Relaxed structures: P4/nmm SmSF(001) on P4/nmm LaSF(101)

2 cells of SmSF(001) on 1 of LaSF(101), with [100] along [010]; the film is strained by +4.5% and +3.8% in the plane and −3.5% along its normal. The learned potential PET-MAD placed the film on the substrate, for up to three pairs of terminations. DFT then relaxed up to 6 Å on each side of the interface, with the rest of the substrate held and the rest of the film rigid, and the same atoms of each slab alone.

The interface (24 F, 12 La, 24 S and 12 Sm atoms), relaxed in r2SCAN+rVV10:
72
Lattice="4.0386 0 0 0 8.023 0 0 0 53.76" pbc="T T F"
S 2.026 1.739 7.335
F 2.014 5.128 7.794
La 0.004 3.432 8.465
La 2.018 7.359 8.811
F 4.035 6.023 9.377
S 4.038 0.999 10.116
S 2.02 3.841 10.722
F 2.02 6.922 11.289
La 0 5.497 12.067
La 2.02 1.307 12.242
F 0 7.914 13.038
S 0 2.993 13.568
S 2.019 5.829 14.253
F 2.019 0.908 14.783
La 0 7.556 15.584
La 2.019 3.299 15.727
F 0 1.924 16.528
S 0 5.026 17.058
S 2.019 7.862 17.743
F 2.019 2.941 18.273
La 0 1.566 19.074
La 2.019 5.332 19.217
F 0 3.957 20.018
S 0 7.059 20.547
S 2.019 1.872 21.232
F 2.019 4.974 21.762
La 0.001 3.588 22.565
La 2.02 7.354 22.713
F 0.001 6.002 23.52
S 0.002 1.008 24.075
S 2.021 3.938 24.657
F 2.022 6.969 25.413
La 0.002 5.63 26.046
La 2.022 1.387 26.229
S 0.003 3.099 27.163
F 0.005 7.785 27.286
S 2.025 5.567 28.603
S 2.024 1.349 29.153
Sm 0.005 7.42 29.685
Sm 0.006 3.381 29.788
F 0.006 5.425 31.118
F 2.026 3.518 31.19
F 2.026 7.311 31.239
F 0.006 1.386 31.299
Sm 2.026 1.371 32.694
Sm 2.026 5.412 32.72
S 0.007 3.394 33.509
S 0.007 7.405 33.509
S 2.026 1.388 35.498
S 2.026 5.4 35.498
Sm 0.007 3.394 36.305
Sm 0.007 7.405 36.305
F 0.007 1.388 37.806
F 2.026 3.394 37.818
F 0.007 5.4 37.806
F 2.026 7.405 37.818
Sm 2.026 1.389 39.318
Sm 2.026 5.4 39.318
S 0.007 3.394 40.125
S 0.007 7.405 40.125
S 2.026 1.388 42.114
S 2.026 5.4 42.114
Sm 0.002 3.393 42.869
Sm 0.002 7.404 42.869
F 0.012 1.388 44.305
F 2.032 3.39 44.315
F 0.012 5.4 44.305
F 2.032 7.402 44.315
Sm 2.036 1.38 45.733
Sm 2.036 5.391 45.733
S 0.013 3.393 46.611
S 0.013 7.405 46.611

The strained slab of P4/nmm SmSF(001) alone (12 F, 12 S and 12 Sm atoms), relaxed in r2SCAN+rVV10:
36
Lattice="4.0386 0 0 0 8.023 0 0 0 30.72" pbc="T T F"
S 2.034 1.312 6.421
S 2.038 5.323 6.421
Sm 0.018 3.313 7.295
Sm 0.014 7.324 7.295
F 0.015 1.31 8.776
F 2.036 3.316 8.784
F 0.018 5.322 8.776
F 2.036 7.327 8.784
Sm 2.036 1.311 10.257
Sm 2.035 5.323 10.257
S 0.017 3.316 11.062
S 0.017 7.327 11.062
S 2.036 1.31 13.051
S 2.036 5.321 13.051
Sm 0.017 3.315 13.858
Sm 0.017 7.327 13.858
F 0.017 1.31 15.359
F 2.036 3.316 15.37
F 0.017 5.321 15.359
F 2.036 7.327 15.37
Sm 2.036 1.31 16.871
Sm 2.036 5.322 16.871
S 0.017 3.316 17.678
S 0.017 7.327 17.678
S 2.036 1.31 19.668
S 2.036 5.321 19.668
Sm 0.012 3.314 20.422
Sm 0.012 7.326 20.422
F 0.022 1.31 21.858
F 2.042 3.312 21.868
F 0.022 5.321 21.858
F 2.042 7.323 21.868
Sm 2.046 1.302 23.286
Sm 2.046 5.313 23.286
S 0.023 3.315 24.163
S 0.023 7.327 24.163
